Relaxed structures from a DFT study of Mo(HN(CH3)2)(N(CH3)2)3N adsorbed on Mo/N-terminated β-Mo2N(001)

They can include metastable forms and reference structures, such as a clean host or a free molecule. Learned potentials proposed many of the starting structures, and made any amorphous part.

A slab (C8H25Mo109N59), relaxed in rev-vdW-DF2 with the first 108 atoms held:
201
Lattice="12.7318 0 0 0 12.7318 0 0 0 30" pbc="T T F"
Mo 2.132 0 6
Mo 6.376 0 6
Mo 10.62 0 6
Mo 2.132 4.244 6
Mo 6.376 4.244 6
Mo 10.62 4.244 6
Mo 2.132 8.488 6
Mo 6.376 8.488 6
Mo 10.62 8.488 6
N 0.01 0 6.094
N 4.254 0 6.094
N 8.498 0 6.094
N 0.01 4.244 6.094
N 4.254 4.244 6.094
N 8.498 4.244 6.094
N 0.01 8.488 6.094
N 4.254 8.488 6.094
N 8.498 8.488 6.094
Mo 0.01 2.122 6.189
Mo 4.254 2.122 6.189
Mo 8.498 2.122 6.189
Mo 0.01 6.366 6.189
Mo 4.254 6.366 6.189
Mo 8.498 6.366 6.189
Mo 0.01 10.61 6.189
Mo 4.254 10.61 6.189
Mo 8.498 10.61 6.189
Mo 2.132 2.122 7.997
Mo 6.376 2.122 7.997
Mo 10.62 2.122 7.997
Mo 2.132 6.366 7.997
Mo 6.376 6.366 7.997
Mo 10.62 6.366 7.997
Mo 2.132 10.61 7.997
Mo 6.376 10.61 7.997
Mo 10.62 10.61 7.997
N 2.132 0 8.091
N 6.376 0 8.091
N 10.62 0 8.091
N 2.132 4.244 8.091
N 6.376 4.244 8.091
N 10.62 4.244 8.091
N 2.132 8.488 8.091
N 6.376 8.488 8.091
N 10.62 8.488 8.091
Mo 0.01 0 8.185
Mo 4.254 0 8.185
Mo 8.498 0 8.185
Mo 0.01 4.244 8.185
Mo 4.254 4.244 8.185
Mo 8.498 4.244 8.185
Mo 0.01 8.488 8.185
Mo 4.254 8.488 8.185
Mo 8.498 8.488 8.185
Mo 0.01 2.122 9.993
Mo 4.254 2.122 9.993
Mo 8.498 2.122 9.993
Mo 0.01 6.366 9.993
Mo 4.254 6.366 9.993
Mo 8.498 6.366 9.993
Mo 0.01 10.61 9.993
Mo 4.254 10.61 9.993
Mo 8.498 10.61 9.993
N 2.132 2.122 10.088
N 6.376 2.122 10.088
N 10.62 2.122 10.088
N 2.132 6.366 10.088
N 6.376 6.366 10.088
N 10.62 6.366 10.088
N 2.132 10.61 10.088
N 6.376 10.61 10.088
N 10.62 10.61 10.088
Mo 2.132 0 10.182
Mo 6.376 0 10.182
Mo 10.62 0 10.182
Mo 2.132 4.244 10.182
Mo 6.376 4.244 10.182
Mo 10.62 4.244 10.182
Mo 2.132 8.488 10.182
Mo 6.376 8.488 10.182
Mo 10.62 8.488 10.182
Mo 0.01 0 11.99
Mo 4.254 0 11.99
Mo 8.498 0 11.99
Mo 0.01 4.244 11.99
Mo 4.254 4.244 11.99
Mo 8.498 4.244 11.99
Mo 0.01 8.488 11.99
Mo 4.254 8.488 11.99
Mo 8.498 8.488 11.99
N 0.01 2.122 12.084
N 4.254 2.122 12.084
N 8.498 2.122 12.084
N 0.01 6.366 12.084
N 4.254 6.366 12.084
N 8.498 6.366 12.084
N 0.01 10.61 12.084
N 4.254 10.61 12.084
N 8.498 10.61 12.084
Mo 2.132 2.122 12.178
Mo 6.376 2.122 12.178
Mo 10.62 2.122 12.178
Mo 2.132 6.366 12.178
Mo 6.376 6.366 12.178
Mo 10.62 6.366 12.178
Mo 2.132 10.61 12.178
Mo 6.376 10.61 12.178
Mo 10.62 10.61 12.178
N 8.499 -0.001 14.044
N 4.255 4.247 14.046
N 8.498 4.241 14.045
N 12.731 4.25 14.05
N 0.002 8.482 14.033
N 4.256 8.482 14.048
N 8.497 8.49 14.043
N 0.01 0 14.059
Mo 2.13 0 14.143
Mo 6.375 -0.001 14.146
Mo 10.624 0.003 14.145
Mo 6.399 4.235 14.111
Mo 2.124 4.256 14.149
Mo 2.118 8.479 14.146
Mo 6.404 8.497 14.127
Mo 10.588 8.479 14.131
N 4.258 12.73 14.055
Mo 10.587 4.25 14.153
Mo 4.2 6.364 14.246
Mo 8.473 6.364 14.227
Mo 4.272 2.118 14.251
Mo 8.5 2.114 14.257
Mo 12.72 2.126 14.261
Mo 0.038 6.365 14.264
Mo 4.27 10.609 14.254
Mo 8.498 10.615 14.261
Mo 12.722 10.604 14.26
Mo 2.167 6.362 15.949
Mo 2.141 2.103 15.96
Mo 6.37 2.118 15.953
Mo 10.641 2.122 15.965
Mo 4.213 4.208 16.037
Mo 4.221 8.513 16.038
Mo 2.145 10.628 15.961
Mo 6.373 10.614 15.96
Mo 10.633 10.616 15.962
Mo 8.498 12.729 16.03
Mo 0.063 4.215 16.058
Mo 6.405 6.362 16.06
Mo 10.671 6.38 16.123
Mo 0.055 8.506 16.053
Mo -0.001 12.729 16.055
Mo 4.255 12.729 16.052
N 6.337 4.202 16.209
Mo 8.49 4.323 16.159
Mo 8.476 8.39 16.163
N 6.333 8.529 16.231
N 10.635 8.538 16.218
N 2.128 0 16.3
N 6.377 0 16.316
N 10.616 0.005 16.318
N 2.145 4.234 16.331
N 10.659 4.208 16.252
N 2.143 8.494 16.317
N 6.653 6.363 18.098
H 12.108 8.525 18.094
H 0.208 5.011 18.192
Mo 8.384 6.343 18.17
N 11.37 6.475 18.194
H 0.644 7.2 18.17
H 10.301 3.132 18.332
N 8.36 4.054 18.322
N 8.405 8.564 18.34
C 12.35 7.507 18.5
H 9.583 10.331 18.506
H 6.877 2.539 18.579
H 6.248 4.227 18.621
H 6.292 8.633 18.609
H 7.107 10.241 18.557
H 11.302 4.413 18.673
C 11.963 5.27 18.729
H 10.47 8.79 18.731
H 8.968 2.099 18.862
C 9.357 3.134 18.892
C 7.085 3.585 18.905
C 7.191 9.182 18.899
C 9.531 9.3 18.925
H 12.445 7.704 19.591
H 12.294 5.388 19.784
H 9.591 3.354 19.96
H 7.149 3.55 20.013
H 7.247 9.218 20.005
H 9.408 9.413 20.019
H 8.813 5.088 20.493
N 8.642 6.1 20.489
H 10.688 6.595 20.639
H 6.55 5.824 20.691
C 7.369 6.33 21.213
C 9.765 6.732 21.211
H 7.156 7.406 21.219
H 9.57 7.806 21.309
H 9.879 6.302 22.222
H 7.439 5.974 22.255

A slab (C8H25Mo109N59), relaxed in rev-vdW-DF2 with the first 108 atoms held:
201
Lattice="12.7318 0 0 0 12.7318 0 0 0 30" pbc="T T F"
Mo 2.132 0 6
Mo 6.376 0 6
Mo 10.62 0 6
Mo 2.132 4.244 6
Mo 6.376 4.244 6
Mo 10.62 4.244 6
Mo 2.132 8.488 6
Mo 6.376 8.488 6
Mo 10.62 8.488 6
N 0.01 0 6.094
N 4.254 0 6.094
N 8.498 0 6.094
N 0.01 4.244 6.094
N 4.254 4.244 6.094
N 8.498 4.244 6.094
N 0.01 8.488 6.094
N 4.254 8.488 6.094
N 8.498 8.488 6.094
Mo 0.01 2.122 6.189
Mo 4.254 2.122 6.189
Mo 8.498 2.122 6.189
Mo 0.01 6.366 6.189
Mo 4.254 6.366 6.189
Mo 8.498 6.366 6.189
Mo 0.01 10.61 6.189
Mo 4.254 10.61 6.189
Mo 8.498 10.61 6.189
Mo 2.132 2.122 7.997
Mo 6.376 2.122 7.997
Mo 10.62 2.122 7.997
Mo 2.132 6.366 7.997
Mo 6.376 6.366 7.997
Mo 10.62 6.366 7.997
Mo 2.132 10.61 7.997
Mo 6.376 10.61 7.997
Mo 10.62 10.61 7.997
N 2.132 0 8.091
N 6.376 0 8.091
N 10.62 0 8.091
N 2.132 4.244 8.091
N 6.376 4.244 8.091
N 10.62 4.244 8.091
N 2.132 8.488 8.091
N 6.376 8.488 8.091
N 10.62 8.488 8.091
Mo 0.01 0 8.185
Mo 4.254 0 8.185
Mo 8.498 0 8.185
Mo 0.01 4.244 8.185
Mo 4.254 4.244 8.185
Mo 8.498 4.244 8.185
Mo 0.01 8.488 8.185
Mo 4.254 8.488 8.185
Mo 8.498 8.488 8.185
Mo 0.01 2.122 9.993
Mo 4.254 2.122 9.993
Mo 8.498 2.122 9.993
Mo 0.01 6.366 9.993
Mo 4.254 6.366 9.993
Mo 8.498 6.366 9.993
Mo 0.01 10.61 9.993
Mo 4.254 10.61 9.993
Mo 8.498 10.61 9.993
N 2.132 2.122 10.088
N 6.376 2.122 10.088
N 10.62 2.122 10.088
N 2.132 6.366 10.088
N 6.376 6.366 10.088
N 10.62 6.366 10.088
N 2.132 10.61 10.088
N 6.376 10.61 10.088
N 10.62 10.61 10.088
Mo 2.132 0 10.182
Mo 6.376 0 10.182
Mo 10.62 0 10.182
Mo 2.132 4.244 10.182
Mo 6.376 4.244 10.182
Mo 10.62 4.244 10.182
Mo 2.132 8.488 10.182
Mo 6.376 8.488 10.182
Mo 10.62 8.488 10.182
Mo 0.01 0 11.99
Mo 4.254 0 11.99
Mo 8.498 0 11.99
Mo 0.01 4.244 11.99
Mo 4.254 4.244 11.99
Mo 8.498 4.244 11.99
Mo 0.01 8.488 11.99
Mo 4.254 8.488 11.99
Mo 8.498 8.488 11.99
N 0.01 2.122 12.084
N 4.254 2.122 12.084
N 8.498 2.122 12.084
N 0.01 6.366 12.084
N 4.254 6.366 12.084
N 8.498 6.366 12.084
N 0.01 10.61 12.084
N 4.254 10.61 12.084
N 8.498 10.61 12.084
Mo 2.132 2.122 12.178
Mo 6.376 2.122 12.178
Mo 10.62 2.122 12.178
Mo 2.132 6.366 12.178
Mo 6.376 6.366 12.178
Mo 10.62 6.366 12.178
Mo 2.132 10.61 12.178
Mo 6.376 10.61 12.178
Mo 10.62 10.61 12.178
N 8.499 0.002 14.044
N 4.256 4.249 14.048
N 8.497 4.243 14.046
N 0.001 4.25 14.033
N 4.253 8.484 14.043
N 8.498 8.492 14.046
N 0.01 0 14.059
Mo 2.13 0 14.143
N 4.258 0.001 14.055
Mo 6.375 0.001 14.147
Mo 6.405 4.236 14.131
Mo 2.117 4.252 14.144
Mo 10.588 4.256 14.132
Mo 2.124 8.476 14.149
Mo 6.398 8.498 14.098
N 12.73 8.482 14.05
Mo 10.624 12.728 14.145
Mo 4.199 6.366 14.245
Mo 8.471 6.367 14.226
Mo 10.585 8.482 14.159
Mo 4.27 2.122 14.253
Mo 8.498 2.12 14.261
Mo 12.722 2.128 14.259
Mo 0.037 6.367 14.265
Mo 4.27 10.614 14.25
Mo 8.503 10.62 14.257
Mo 12.718 10.606 14.262
Mo 2.167 6.368 15.948
Mo 8.5 0.009 16.031
Mo 2.146 2.103 15.961
Mo 6.371 2.115 15.959
Mo 10.634 2.117 15.962
Mo 4.221 4.216 16.038
Mo 4.21 8.522 16.033
Mo 2.14 10.629 15.959
Mo 6.373 10.611 15.953
Mo 10.641 10.612 15.967
Mo 4.255 0.003 16.052
Mo 12.729 0.005 16.054
Mo 0.055 4.221 16.052
Mo 6.399 6.374 16.054
Mo 10.675 6.352 16.129
Mo 0.061 8.514 16.06
N 6.331 4.202 16.237
N 10.634 4.194 16.221
Mo 8.47 4.343 16.168
Mo 8.5 8.407 16.16
N 6.34 8.526 16.188
N 2.127 -0.001 16.299
N 6.377 0 16.317
N 2.143 4.236 16.314
N 2.144 8.497 16.33
N 10.661 8.527 16.261
N 10.616 12.73 16.319
H 12.134 4.203 18.095
N 6.627 6.392 18.099
H 0.675 5.524 18.169
N 11.405 6.259 18.184
Mo 8.356 6.416 18.172
H 0.247 7.716 18.168
N 8.395 4.198 18.346
N 8.336 8.693 18.324
H 10.303 9.555 18.388
H 6.854 10.233 18.375
C 12.378 5.224 18.496
H 6.28 4.1 18.588
H 6.217 8.557 18.601
H 9.52 2.434 18.725
H 7.139 2.518 18.71
H 10.467 3.95 18.652
C 12.005 7.463 18.712
H 11.344 8.322 18.667
C 7.053 9.224 18.824
H 8.983 10.656 18.791
C 7.187 3.604 18.944
C 9.335 9.611 18.899
C 9.528 3.515 18.978
H 12.469 5.028 19.588
H 12.346 7.343 19.763
H 7.095 9.398 19.915
H 9.495 9.43 19.982
H 9.476 3.575 20.089
H 7.213 3.679 20.054
H 8.419 5.21 20.543
N 8.568 6.224 20.499
H 10.65 5.936 20.621
H 6.512 6.642 20.746
C 9.867 6.495 21.143
H 10.093 7.567 21.067
C 7.461 6.847 21.256
H 7.617 7.932 21.29
H 9.849 6.213 22.211
H 7.43 6.465 22.291

A slab (C8H25Mo109N59), relaxed in rev-vdW-DF2 with the first 108 atoms held:
201
Lattice="12.7318 0 0 0 12.7318 0 0 0 30" pbc="T T F"
Mo 2.132 0 6
Mo 6.376 0 6
Mo 10.62 0 6
Mo 2.132 4.244 6
Mo 6.376 4.244 6
Mo 10.62 4.244 6
Mo 2.132 8.488 6
Mo 6.376 8.488 6
Mo 10.62 8.488 6
N 0.01 0 6.094
N 4.254 0 6.094
N 8.498 0 6.094
N 0.01 4.244 6.094
N 4.254 4.244 6.094
N 8.498 4.244 6.094
N 0.01 8.488 6.094
N 4.254 8.488 6.094
N 8.498 8.488 6.094
Mo 0.01 2.122 6.189
Mo 4.254 2.122 6.189
Mo 8.498 2.122 6.189
Mo 0.01 6.366 6.189
Mo 4.254 6.366 6.189
Mo 8.498 6.366 6.189
Mo 0.01 10.61 6.189
Mo 4.254 10.61 6.189
Mo 8.498 10.61 6.189
Mo 2.132 2.122 7.997
Mo 6.376 2.122 7.997
Mo 10.62 2.122 7.997
Mo 2.132 6.366 7.997
Mo 6.376 6.366 7.997
Mo 10.62 6.366 7.997
Mo 2.132 10.61 7.997
Mo 6.376 10.61 7.997
Mo 10.62 10.61 7.997
N 2.132 0 8.091
N 6.376 0 8.091
N 10.62 0 8.091
N 2.132 4.244 8.091
N 6.376 4.244 8.091
N 10.62 4.244 8.091
N 2.132 8.488 8.091
N 6.376 8.488 8.091
N 10.62 8.488 8.091
Mo 0.01 0 8.185
Mo 4.254 0 8.185
Mo 8.498 0 8.185
Mo 0.01 4.244 8.185
Mo 4.254 4.244 8.185
Mo 8.498 4.244 8.185
Mo 0.01 8.488 8.185
Mo 4.254 8.488 8.185
Mo 8.498 8.488 8.185
Mo 0.01 2.122 9.993
Mo 4.254 2.122 9.993
Mo 8.498 2.122 9.993
Mo 0.01 6.366 9.993
Mo 4.254 6.366 9.993
Mo 8.498 6.366 9.993
Mo 0.01 10.61 9.993
Mo 4.254 10.61 9.993
Mo 8.498 10.61 9.993
N 2.132 2.122 10.088
N 6.376 2.122 10.088
N 10.62 2.122 10.088
N 2.132 6.366 10.088
N 6.376 6.366 10.088
N 10.62 6.366 10.088
N 2.132 10.61 10.088
N 6.376 10.61 10.088
N 10.62 10.61 10.088
Mo 2.132 0 10.182
Mo 6.376 0 10.182
Mo 10.62 0 10.182
Mo 2.132 4.244 10.182
Mo 6.376 4.244 10.182
Mo 10.62 4.244 10.182
Mo 2.132 8.488 10.182
Mo 6.376 8.488 10.182
Mo 10.62 8.488 10.182
Mo 0.01 0 11.99
Mo 4.254 0 11.99
Mo 8.498 0 11.99
Mo 0.01 4.244 11.99
Mo 4.254 4.244 11.99
Mo 8.498 4.244 11.99
Mo 0.01 8.488 11.99
Mo 4.254 8.488 11.99
Mo 8.498 8.488 11.99
N 0.01 2.122 12.084
N 4.254 2.122 12.084
N 8.498 2.122 12.084
N 0.01 6.366 12.084
N 4.254 6.366 12.084
N 8.498 6.366 12.084
N 0.01 10.61 12.084
N 4.254 10.61 12.084
N 8.498 10.61 12.084
Mo 2.132 2.122 12.178
Mo 6.376 2.122 12.178
Mo 10.62 2.122 12.178
Mo 2.132 6.366 12.178
Mo 6.376 6.366 12.178
Mo 10.62 6.366 12.178
Mo 2.132 10.61 12.178
Mo 6.376 10.61 12.178
Mo 10.62 10.61 12.178
Mo 2.135 0.001 13.904
Mo 6.38 -0.001 14.037
N 8.491 0.004 14.017
N 0.011 4.243 14.045
N 4.254 4.226 14.033
N 0.01 8.494 14.044
N 4.257 8.49 14.039
N 0.025 0.012 14.091
Mo 10.617 0.01 14.114
N 8.495 4.244 14.067
Mo 2.133 4.276 14.077
Mo 2.132 8.468 14.109
Mo 6.37 8.485 14.149
N 8.5 8.486 14.063
N 4.228 12.73 14.098
Mo 8.523 2.132 14.247
Mo 6.364 4.226 14.162
Mo 10.628 4.221 14.162
Mo 10.623 8.489 14.155
Mo 8.501 10.604 14.242
Mo 4.258 2.09 14.287
Mo 12.702 2.108 14.266
Mo 0.031 6.372 14.256
Mo 4.228 6.371 14.256
Mo 8.492 6.37 14.254
Mo 0.003 10.639 14.257
Mo 4.257 10.64 14.269
Mo 6.381 2.117 15.944
Mo 6.407 10.6 15.937
Mo 10.611 10.611 15.948
Mo 10.601 2.122 15.962
Mo 4.254 4.278 16.025
Mo 12.722 4.269 16.038
Mo 2.122 6.371 15.966
Mo 6.383 6.367 15.964
Mo 10.609 6.368 15.961
Mo 4.262 8.49 16.032
Mo 12.725 8.484 16.034
Mo 2.138 10.605 15.968
N 2.149 12.713 16.008
Mo 8.542 12.717 16.012
Mo 8.518 4.282 16.06
Mo 8.508 8.488 16.061
N 6.443 12.704 16.145
Mo 2.148 2.138 16.182
N 2.122 4.299 16.202
N 2.125 8.46 16.222
Mo 4.314 0.044 16.285
N 10.624 4.239 16.337
N 6.385 4.25 16.308
N 6.379 8.48 16.308
N 10.62 8.492 16.323
N 10.593 12.727 16.3
Mo 12.673 0.035 16.365
H 5.341 2.337 17.86
N 0.391 0.09 18.067
Mo 2.47 0.309 18.071
H 4.25 9.902 18.119
H 4.069 3.438 18.25
N 2.236 10.601 18.161
N 2.169 2.465 18.339
N 4.718 0.372 18.401
H 6.678 1.204 18.365
H 0.59 3.888 18.523
H 2.998 8.636 18.452
H 0.823 9.044 18.512
C 5.627 1.515 18.552
C 3.29 9.693 18.629
H 0.148 10.716 18.584
H 0.087 2.155 18.699
H 2.703 4.482 18.725
H 6.223 11.605 18.669
C 3.128 3.468 18.824
C 1.018 10.1 18.823
C 0.875 2.881 18.919
C 5.357 12.051 19.209
H 4.665 11.253 19.466
H 5.619 1.963 19.566
H 3.459 9.763 19.727
H 3.4 3.321 19.885
H 1.149 10.058 19.926
H 0.958 3.014 20.017
H 5.759 12.464 20.154
N 2.332 0.074 20.412
H 0.31 12.154 20.36
H 2.711 11.851 20.451
H 4.194 0.981 20.871
C 0.967 0.021 20.994
H 0.56 1.039 21.026
C 3.181 0.919 21.276
H 2.749 1.927 21.313
H 1 12.349 22.021
H 3.22 0.525 22.306
